Relaxed surfaces of CoSn (P6/mmm)

Miller indices refer to the conventional cell with roughly a = 5.2 Å, c = 4.2 Å. A slab's termination, or an adsorbate's site, needn't be the most stable one. Unless it was free, the lattice is the bulk crystal's, which may come from another functional.

A (0001) slab (6 Co and 6 Sn atoms), relaxed in RPBE with the first 6 atoms held:
12
Lattice="5.338 0 0 2.669 4.6229 0 0 0 20.6833" pbc="T T F"
Sn 2.669 1.541 5.821
Sn 5.338 3.082 5.821
Sn 0 0 8.024
Co 2.669 0 8.024
Co 1.334 2.311 8.024
Co 4.004 2.311 8.024
Sn 2.669 1.541 10.159
Sn 5.338 3.082 10.159
Co 2.669 0 12.232
Co 1.334 2.311 12.232
Co 4.004 2.311 12.232
Sn 0 0 12.581

A (0001) slab (6 Co and 6 Sn atoms), relaxed in RPBE with the first 6 atoms held:
12
Lattice="5.338 0 0 2.669 4.6229 0 0 0 20.6833" pbc="T T F"
Sn 0 0 5.603
Co 2.669 0 5.952
Co 1.334 2.311 5.952
Co 4.004 2.311 5.951
Sn 2.669 1.541 8.024
Sn 5.338 3.082 8.024
Sn 0 0 10.209
Co 2.669 0 10.151
Co 1.334 2.311 10.151
Co 4.004 2.311 10.151
Sn 2.669 1.541 12.361
Sn 5.338 3.082 12.361

A (0001) slab with H added as an adsorbate (18 Co, 1 H and 18 Sn atoms), relaxed in RPBE with the first 18 atoms held:
37
Lattice="8.007 4.6229 0 0 9.2457 0 0 0 20.6833" pbc="T T F"
Sn 2.669 1.541 5.821
Sn 0 3.082 5.821
Sn 5.338 3.082 5.821
Sn 0 6.163 5.821
Sn 5.338 6.163 5.821
Sn 2.669 7.704 5.821
Sn 0 0 8.024
Co 1.335 2.311 8.024
Co 4.004 2.311 8.024
Co 0 4.622 8.024
Sn 2.669 4.622 8.024
Co 5.338 4.622 8.024
Co 1.335 6.934 8.024
Co 4.004 6.934 8.024
Co 6.673 6.934 8.024
Co 2.669 9.245 8.024
Sn 5.338 9.245 8.024
Co 6.673 11.557 8.024
Sn 2.669 1.541 10.155
Sn 0.009 3.076 10.155
Sn 5.329 3.076 10.155
Sn 0 6.163 10.154
Sn 5.338 6.163 10.154
Sn 2.669 7.715 10.155
Co 0.011 4.614 12.218
Co 5.327 4.614 12.218
Co 1.337 6.948 12.218
Co 4.002 6.948 12.218
Co 6.686 6.929 12.218
Co 6.66 11.552 12.218
Co 1.335 2.311 12.263
Co 4.004 2.311 12.263
Co 2.669 9.245 12.263
Sn 2.669 4.642 12.561
Sn 7.99 4.613 12.561
Sn 5.355 9.236 12.561
H 2.669 1.541 13.045

A (0001) slab with Cl added as an adsorbate (1 Cl, 18 Co and 18 Sn atoms), relaxed in RPBE with the first 18 atoms held:
37
Lattice="8.007 4.6229 0 0 9.2457 0 0 0 20.6833" pbc="T T F"
Sn 2.669 1.541 5.821
Sn 0 3.082 5.821
Sn 5.338 3.082 5.821
Sn 0 6.163 5.821
Sn 5.338 6.163 5.821
Sn 2.669 7.704 5.821
Sn 0 0 8.024
Co 1.335 2.311 8.024
Co 4.004 2.311 8.024
Co 0 4.622 8.024
Sn 2.669 4.622 8.024
Co 5.338 4.622 8.024
Co 1.335 6.934 8.024
Co 4.004 6.934 8.024
Co 6.673 6.934 8.024
Co 2.669 9.245 8.024
Sn 5.338 9.245 8.024
Co 6.673 11.557 8.024
Sn 0 3.082 10.14
Sn 5.338 3.082 10.14
Sn 0.018 6.173 10.15
Sn 5.321 6.173 10.15
Sn 2.669 10.766 10.15
Sn 2.669 7.704 10.202
Co 1.316 2.275 12.199
Co 0.041 4.624 12.199
Co 5.298 4.624 12.199
Co 6.651 6.968 12.199
Co 4.022 11.521 12.199
Co 6.695 11.591 12.199
Co 1.299 6.913 12.316
Co 4.04 6.913 12.316
Co 2.669 9.287 12.316
Sn 2.669 4.53 12.504
Sn 7.928 4.669 12.504
Sn 5.418 9.291 12.504
Cl 2.669 7.704 13.97

A (0001) slab with Cl added as an adsorbate (1 Cl, 18 Co and 18 Sn atoms), relaxed in RPBE with the first 18 atoms held:
37
Lattice="8.007 4.6229 0 0 9.2457 0 0 0 20.6833" pbc="T T F"
Sn 2.669 1.541 5.821
Sn 0 3.082 5.821
Sn 5.338 3.082 5.821
Sn 0 6.164 5.821
Sn 5.338 6.164 5.821
Sn 2.669 7.705 5.821
Sn 0 0 8.024
Co 1.334 2.311 8.024
Co 4.004 2.311 8.024
Co 0 4.623 8.024
Sn 2.669 4.623 8.024
Co 5.338 4.623 8.024
Co 1.334 6.934 8.024
Co 4.003 6.934 8.024
Co 6.673 6.934 8.024
Co 2.669 9.246 8.024
Sn 5.338 9.246 8.024
Co 6.672 11.557 8.024
Sn 5.334 6.168 10.142
Sn 8.006 7.711 10.142
Sn 2.67 10.784 10.145
Sn 5.34 12.325 10.145
Sn 0.012 6.171 10.182
Sn 2.657 7.698 10.182
Co 1.341 2.327 12.204
Co 4.003 2.312 12.21
Co 5.322 4.625 12.204
Co 4.037 6.927 12.219
Co 6.641 6.99 12.212
Co 7.997 9.213 12.219
Co 2.667 9.279 12.221
Co 6.644 11.576 12.221
Co 1.367 6.879 12.369
Sn 7.959 4.707 12.481
Sn 2.689 4.588 12.564
Sn 5.326 9.266 12.584
Cl 1.01 7.496 14.473
